Relaxed structures from a DFT study of a free-standing 0.44 nm diameter [010] nanowire of TiSi2 (Fddd); with a the shortest axis and c the longest, 9 atoms per repeat

They can include metastable forms, forms that only their symmetry keeps from distorting, and reference structures, such as a clean host or a free molecule. Many lattices were held, and may come from another functional.

A wire (6 Si and 3 Ti atoms), relaxed in PBEsol:
9
Lattice="8.2338 0 0 0 13.8 0 0 -6.9 11.9512" pbc="T F F"
Si 2.548 4.521 4.958
Si 1.365 2.384 5.057
Si 7.149 2.198 5.308
Ti 3.988 2.576 5.29
Si 5.928 4.312 5.364
Ti 0.158 4.555 5.711
Ti 2.216 3.446 7.206
Si 4.707 3.682 7.433
Si 7.07 3.376 7.453

A wire (6 Si and 3 Ti atoms), relaxed in PBEsol:
9
Lattice="8.2338 0 0 0 13.8 0 0 -6.9 11.9512" pbc="T F F"
Si 2.055 2.205 4.998
Ti 4.179 3.45 5.006
Ti 8.197 3.503 5.002
Si 2.094 4.745 5.071
Si 6.208 2.174 5.792
Si 6.17 4.735 5.861
Ti 1.953 3.417 7.118
Si 4.922 3.392 7.458
Si 7.449 3.429 7.474

A wire (6 Si and 3 Ti atoms), relaxed in r2SCAN:
9
Lattice="8.2338 0 0 0 13.8 0 0 -6.9 11.9512" pbc="T F F"
Si 2.082 2.221 4.969
Ti 4.198 3.481 4.991
Ti 8.188 3.481 4.989
Si 2.082 4.735 5.041
Si 6.193 2.17 5.82
Si 6.193 4.736 5.898
Ti 1.926 3.417 7.108
Si 4.933 3.405 7.47
Si 7.432 3.404 7.494

A wire (6 Si and 3 Ti atoms), relaxed in r2SCAN:
9
Lattice="8.2338 0 0 0 13.8 0 0 -6.9 11.9512" pbc="T F F"
Si 2.058 2.225 4.883
Ti 4.195 3.481 5.003
Ti 8.154 3.48 5.002
Si 2.057 4.739 4.962
Si 6.175 2.173 5.87
Si 6.175 4.732 5.95
Ti 2.06 3.416 7.027
Si 4.943 3.401 7.542
Si 7.41 3.401 7.541
